Relaxed crystal structures

ZnSnN2 (P3m1), relaxed in HSE06:
{"group": "P3m1", "cell": {"a": 3.224, "c": 5.382}, "sites": [["Zn", "1a", 0, 0, 0], ["Sn", "1b", "1/3", "2/3", 0.456], ["N", "1a", 0, 0, 0.6399], ["N", "1c", "2/3", "1/3", 0.2007]]}
